Relaxed structures: P63mc CdBr2(0001) [4H polytype] on P-3m1 La2O2Se(0001)

1 cell of CdBr2(0001) on 1 of La2O2Se(0001), with [2-1-10] along [11-20]; the film is strained by +2.1% and +2.1% in the plane and −1.5% along its normal. The learned potential PET-MAD placed the film on the substrate, for up to three pairs of terminations. DFT then relaxed up to 6 Å on each side of the interface, with the rest of the substrate held and the rest of the film rigid, and the same atoms of each slab alone.

The interface (8 Br, 4 Cd, 6 La, 6 O and 3 Se atoms), relaxed in r2SCAN+rVV10:
27
Lattice="4.074 0 0 -2.037 3.5282 0 0 0 57.6" pbc="T T F"
O -0.002 2.351 6.811
La 2.034 1.176 7.355
Se -0.001 0.003 9.435
La 0 2.352 11.509
O 2.037 1.176 12.139
O 0 2.352 13.909
La 2.037 1.176 14.539
Se 0 0 16.6
La 0 2.352 18.661
O 2.037 1.176 19.292
O 0 2.352 21.062
La 2.037 1.177 21.696
Se 0.001 0.003 23.752
La 0.003 2.358 25.815
O 2.041 1.183 26.375
Br 0.033 2.41 29.233
Cd 2.071 1.235 30.737
Br 0.035 0.061 32.257
Br 0.049 2.425 35.364
Cd 0.049 0.072 36.895
Br 2.086 1.248 38.43
Br 0.049 2.424 41.573
Cd 2.087 1.248 43.104
Br 0.05 0.072 44.638
Br 0.05 2.421 47.762
Cd 0.05 0.068 49.283
Br 2.086 1.244 50.804

The strained slab of P63mc CdBr2(0001) [4H polytype] alone (8 Br and 4 Cd atoms), relaxed in r2SCAN+rVV10:
12
Lattice="4.074 0 0 -2.037 3.5282 0 0 0 35.84" pbc="T T F"
Br 0.055 2.435 7.116
Cd 2.094 1.261 8.639
Br 0.055 0.082 10.161
Br 0.058 2.433 13.284
Cd 0.059 0.08 14.816
Br 2.096 1.256 16.35
Br 0.059 2.432 19.494
Cd 2.096 1.256 21.025
Br 0.06 0.08 22.558
Br 0.059 2.429 25.682
Cd 0.06 0.076 27.204
Br 2.096 1.252 28.724
